Relaxed surfaces of NdNi2Ge2 (I4/mmm)

Miller indices refer to the conventional cell with roughly a = 4.1 Å, c = 9.8 Å. A slab's termination, or an adsorbate's site, needn't be the most stable one. Unless it was free, the lattice is the bulk crystal's, which may come from another functional.

A (105) slab (24 Ge, 12 Nd and 24 Ni atoms), relaxed in r2SCAN:
60
Lattice="4.1186 0 0 0 22.8171 0 0 0 26.1615" pbc="T T F"
Nd 0 0.152 8.047
Ge 2.059 2.337 8.171
Ge 0 13.691 8.274
Ni 2.059 4.595 8.582
Ni 0 15.92 8.585
Ni 0 3.094 9.011
Ge 0 5.498 9.001
Ni 2.059 14.384 9.115
Ge 2.059 16.793 9.051
Nd 0 19.07 9.634
Ge 2.059 21.356 9.631
Nd 2.059 7.729 9.675
Ge 0 10.027 9.918
Ni 2.059 0.833 10.083
Ni 0 12.353 10.113
Ni 2.059 10.667 10.844
Ni 0 21.976 10.804
Ge 0 1.573 10.955
Ge 2.059 12.988 11.03
Nd 2.059 3.954 11.275
Nd 0 15.424 11.395
Ge 0 6.329 11.558
Ge 2.059 17.767 11.582
Ni 2.059 20.156 11.699
Ni 0 8.637 11.859
Ni 2.059 6.888 12.618
Ni 0 18.321 12.599
Ge 2.059 9.257 12.772
Ge 0 20.66 12.778
Nd 2.059 0.234 13.009
Nd 0 11.689 13.152
Ge 0 2.666 13.389
Ge 2.059 14.08 13.383
Ni 0 5.034 13.543
Ni 2.059 16.419 13.563
Ni 2.059 3.286 14.302
Ni 0 14.583 14.463
Ge 2.059 5.594 14.604
Ge 0 16.973 14.58
Nd 2.059 19.316 14.766
Nd 0 7.969 14.887
Ge 0 21.752 15.132
Ge 2.059 10.349 15.207
Ni 0 1.255 15.317
Ni 2.059 12.764 15.358
Ni 2.059 22.387 16.049
Ni 0 11.089 16.078
Ge 2.059 1.896 16.244
Nd 0 4.194 16.487
Ge 0 13.384 16.53
Nd 2.059 15.67 16.527
Ni 0 20.355 17.046
Ge 0 17.947 17.11
Ge 2.059 6.425 17.161
Ni 2.059 8.829 17.151
Ni 0 7.328 17.579
Ni 2.059 18.819 17.577
Ge 2.059 21.049 17.887
Ge 0 9.586 17.991
Nd 2.059 11.771 18.115

A (116) slab (16 Ge, 8 Nd and 16 Ni atoms), relaxed in r2SCAN:
40
Lattice="5.8246 0 0 0 10.0235 0 0 0 26.0882" pbc="T T F"
Ge 0 2.935 7.964
Ge 0 6.769 8.172
Nd 0 9.893 8.205
Ni 1.252 4.803 8.338
Ni 4.572 4.803 8.338
Ge 2.912 0.332 9.025
Ni 1.595 2.236 9.514
Ni 4.229 2.236 9.514
Nd 2.912 7.331 9.505
Ge 2.912 4.169 9.793
Ge 0 7.96 10.568
Ni 1.456 9.843 10.845
Ni 4.369 9.843 10.845
Nd 0 4.824 10.96
Ge 0 1.643 11.163
Ge 2.912 5.463 12.067
Ni 1.463 7.315 12.307
Ni 4.362 7.315 12.307
Nd 2.912 2.274 12.377
Ge 2.912 9.144 12.597
Ge 0 2.895 13.491
Nd 0 9.766 13.711
Ni 1.45 4.725 13.782
Ni 4.375 4.725 13.782
Ge 0 6.577 14.021
Ge 2.912 0.373 14.925
Nd 2.912 7.216 15.128
Ni 1.456 2.196 15.243
Ni 4.368 2.196 15.243
Ge 2.912 4.079 15.521
Ge 0 7.871 16.295
Nd 0 4.709 16.584
Ni 1.317 9.803 16.574
Ni 4.508 9.803 16.574
Ge 0 1.684 17.063
Ni 1.66 7.237 17.75
Ni 4.165 7.237 17.75
Nd 2.912 2.147 17.884
Ge 2.912 5.271 17.916
Ge 2.912 9.104 18.124

A (103) slab with H added as an adsorbate (16 Ge, 1 H, 8 Nd and 16 Ni atoms), relaxed in r2SCAN with the first 20 atoms held:
41
Lattice="2.0593 7.8932 0 -8.2372 0 0 0 0 24.4922" pbc="T T F"
Ni -6.178 1.415 6.918
Ni -2.059 1.415 6.918
Ge -4.119 7.02 7.033
Ge 0 7.02 7.033
Ge -4.119 2.39 7.135
Ge 0 2.39 7.135
Nd -6.178 4.738 7.286
Nd -2.059 4.738 7.286
Ni -4.119 0.043 7.695
Ni 0 0.043 7.695
Ni -4.119 6.082 9.226
Ni 0 6.082 9.226
Ge -4.119 3.777 9.431
Ge 0 3.777 9.431
Nd -6.178 1.44 9.702
Nd -2.059 1.44 9.702
Ge -6.178 6.929 9.921
Ge -2.059 6.929 9.921
Ni -6.178 4.59 10.325
Ni -2.059 4.59 10.325
Ni -4.123 2.983 11.673
Ni 0.003 2.965 11.666
Ge -4.115 0.627 12.075
Ge 0.002 0.623 12.103
Nd -4.118 6.135 12.261
Nd -0.006 6.132 12.298
Ge -2.045 3.764 12.548
Ge -6.195 3.808 12.555
Ni -6.17 1.517 12.701
Ni -2.059 1.46 12.79
Ni -6.217 7.468 14.321
Ni -2.053 7.485 14.305
Nd -4.116 2.777 14.691
Nd -0.019 2.844 14.749
Ge -6.147 5.162 14.81
Ge -2.11 5.173 14.789
Ge -6.205 0.531 14.877
Ge -2.066 0.475 14.979
Ni -4.127 6.153 15.087
Ni -0.012 6.014 15.263
H -0.075 4.808 16.178

A (103) slab with H added as an adsorbate (16 Ge, 1 H, 8 Nd and 16 Ni atoms), relaxed in r2SCAN with the first 20 atoms held:
41
Lattice="2.0593 7.8932 0 -8.2372 0 0 0 0 24.4922" pbc="T T F"
Ni -6.178 1.415 6.918
Ni -2.059 1.415 6.918
Ge -4.119 7.02 7.033
Ge 0 7.02 7.033
Ge -4.119 2.39 7.135
Ge 0 2.39 7.135
Nd -6.178 4.738 7.286
Nd -2.059 4.738 7.286
Ni -4.119 0.043 7.695
Ni 0 0.043 7.695
Ni -4.119 6.082 9.226
Ni 0 6.082 9.226
Ge -4.119 3.777 9.431
Ge 0 3.777 9.431
Nd -6.178 1.44 9.702
Nd -2.059 1.44 9.702
Ge -6.178 6.929 9.921
Ge -2.059 6.929 9.921
Ni -6.178 4.59 10.325
Ni -2.059 4.59 10.325
Ni -4.11 2.98 11.674
Ni -0.005 2.981 11.669
Ge -4.114 0.638 12.065
Ge 0.001 0.639 12.057
Nd -4.116 6.118 12.295
Nd -0.002 6.131 12.291
Ge -6.178 3.771 12.56
Ge -2.057 3.787 12.566
Ni -6.176 1.467 12.761
Ni -2.054 1.48 12.784
Ni -6.18 7.578 14.298
Ni -2.065 7.553 14.308
Nd 0.033 2.848 14.751
Nd -4.155 2.866 14.753
Ge -6.181 5.229 14.798
Ge -2.06 5.192 14.827
Ge -6.179 0.549 14.934
Ge -2.068 0.563 14.964
Ni -4.119 6.162 15.127
Ni -0.007 6.168 15.06
H -6.171 2.012 15.88

A (103) slab with H added as an adsorbate (16 Ge, 1 H, 8 Nd and 16 Ni atoms), relaxed in r2SCAN with the first 20 atoms held:
41
Lattice="2.0593 7.8932 0 -8.2372 0 0 0 0 24.4922" pbc="T T F"
Ni -6.178 1.415 6.918
Ni -2.059 1.415 6.918
Ge -4.119 7.02 7.033
Ge 0 7.02 7.033
Ge -4.119 2.39 7.135
Ge 0 2.39 7.135
Nd -6.178 4.738 7.286
Nd -2.059 4.738 7.286
Ni -4.119 0.043 7.695
Ni 0 0.043 7.695
Ni -4.119 6.082 9.226
Ni 0 6.082 9.226
Ge -4.119 3.777 9.431
Ge 0 3.777 9.431
Nd -6.178 1.44 9.702
Nd -2.059 1.44 9.702
Ge -6.178 6.929 9.921
Ge -2.059 6.929 9.921
Ni -6.178 4.59 10.325
Ni -2.059 4.59 10.325
Ni -4.108 2.972 11.66
Ni -0.011 2.972 11.658
Ge -4.126 0.645 12.049
Ge 0 0.641 12.042
Nd -4.11 6.101 12.283
Nd -0.01 6.103 12.285
Ge -6.18 3.746 12.535
Ge -2.058 3.757 12.569
Ni -6.184 1.439 12.834
Ni -2.063 1.438 12.812
Ni -2.06 7.597 14.278
Ni -6.177 7.674 14.273
Nd -4.144 2.883 14.763
Nd 0.022 2.878 14.768
Ge -2.055 5.233 14.813
Ge -6.18 5.282 14.763
Ge -6.163 0.587 15.04
Ge -2.075 0.614 15.029
Ni -4.117 6.195 15.028
Ni 0.001 6.213 15.024
H -6.18 3.735 15.624

A (103) slab with H added as an adsorbate (16 Ge, 1 H, 8 Nd and 16 Ni atoms), relaxed in r2SCAN with the first 20 atoms held:
41
Lattice="2.0593 7.8932 0 -8.2372 0 0 0 0 24.4922" pbc="T T F"
Ni -6.178 1.415 6.918
Ni -2.059 1.415 6.918
Ge -4.119 7.02 7.033
Ge 0 7.02 7.033
Ge -4.119 2.39 7.135
Ge 0 2.39 7.135
Nd -6.178 4.738 7.286
Nd -2.059 4.738 7.286
Ni -4.119 0.043 7.695
Ni 0 0.043 7.695
Ni -4.119 6.082 9.226
Ni 0 6.082 9.226
Ge -4.119 3.777 9.431
Ge 0 3.777 9.431
Nd -6.178 1.44 9.702
Nd -2.059 1.44 9.702
Ge -6.178 6.929 9.921
Ge -2.059 6.929 9.921
Ni -6.178 4.59 10.325
Ni -2.059 4.59 10.325
Ni -4.115 2.982 11.664
Ni -0.003 2.97 11.663
Ge -0.004 0.648 12.035
Ge -4.121 0.651 12.026
Nd -4.124 6.115 12.269
Nd 0.006 6.112 12.276
Ge -6.179 3.716 12.557
Ge -2.058 3.787 12.567
Ni -2.066 1.468 12.781
Ni -6.18 1.342 12.918
Ni -6.162 7.621 14.237
Ni -2.066 7.626 14.222
Nd -4.126 2.898 14.75
Nd 0.008 2.854 14.742
Ge -6.177 5.23 14.793
Ge -2.06 5.237 14.824
Ge -2.062 0.597 14.979
Ni 0.002 6.215 15.016
Ge -6.171 0.586 15.204
Ni -4.124 6.188 15.184
H -4.051 7.151 16.408

A (103) slab with S added as an adsorbate (16 Ge, 8 Nd, 16 Ni and 1 S atoms), relaxed in r2SCAN with the first 20 atoms held:
41
Lattice="2.0593 7.8932 0 -8.2372 0 0 0 0 24.4922" pbc="T T F"
Ni -6.178 1.415 6.918
Ni -2.059 1.415 6.918
Ge -4.119 7.02 7.033
Ge 0 7.02 7.033
Ge -4.119 2.39 7.135
Ge 0 2.39 7.135
Nd -6.178 4.738 7.286
Nd -2.059 4.738 7.286
Ni -4.119 0.043 7.695
Ni 0 0.043 7.695
Ni -4.119 6.082 9.226
Ni 0 6.082 9.226
Ge -4.119 3.777 9.431
Ge 0 3.777 9.431
Nd -6.178 1.44 9.702
Nd -2.059 1.44 9.702
Ge -6.178 6.929 9.921
Ge -2.059 6.929 9.921
Ni -6.178 4.59 10.325
Ni -2.059 4.59 10.325
Ni -4.135 2.99 11.668
Ni 0.018 2.979 11.683
Ge -4.105 0.663 12.021
Ge -0.009 0.652 12.052
Nd -4.123 6.118 12.267
Nd 0 6.105 12.277
Ge -2.064 3.714 12.561
Ge -6.175 3.789 12.577
Ni -6.172 1.482 12.761
Ni -2.059 1.385 12.921
Ni -2.06 7.65 14.214
Ni -6.202 7.582 14.255
Ge -2.082 5.32 14.66
Ge -6.165 5.214 14.811
Ge -6.194 0.604 14.933
Nd -4.071 2.889 14.893
Nd -0.059 2.908 14.899
Ni -4.13 6.225 15.049
Ge -2.071 0.505 15.087
Ni -0.003 6.133 15.083
S -2.057 2.104 16.703
